Relaxed surfaces of Ba2Pb3O8 (C2/m)

Miller indices refer to the conventional cell with roughly a = 12.2 Å, b = 6.8 Å, c = 5.8 Å, beta = 109.0°. A slab's termination, or an adsorbate's site, needn't be the most stable one. Unless it was free, the lattice is the bulk crystal's, which may come from another functional.

A (100) slab (4 Ba, 16 O and 6 Pb atoms), relaxed in r2SCAN:
26
Lattice="5.7045 0 0 0 6.8069 0 0 0 26.9227" pbc="T T F"
Ba 0.558 0 8.192
O 2.869 0 9.119
O 5.341 1.861 9.405
O 2.513 3.403 9.363
O 5.341 4.946 9.405
Pb 3.476 1.66 10.45
Pb 0.641 3.403 10.545
Pb 3.476 5.147 10.45
O 4.437 3.403 11.637
O 4.082 0 11.707
O 1.728 1.915 11.704
O 1.728 4.892 11.704
Ba 0.62 0 13.069
Ba 2.849 3.403 13.854
O 1.741 1.489 15.218
O 5.091 3.403 15.216
O 1.741 5.318 15.218
O 4.736 0 15.285
Pb 2.827 0 16.378
Pb 5.697 1.744 16.472
Pb 5.697 5.063 16.472
O 3.832 1.542 17.518
O 3.832 5.265 17.518
O 0.956 0 17.56
O 0.6 3.403 17.803
Ba 2.91 3.403 18.731
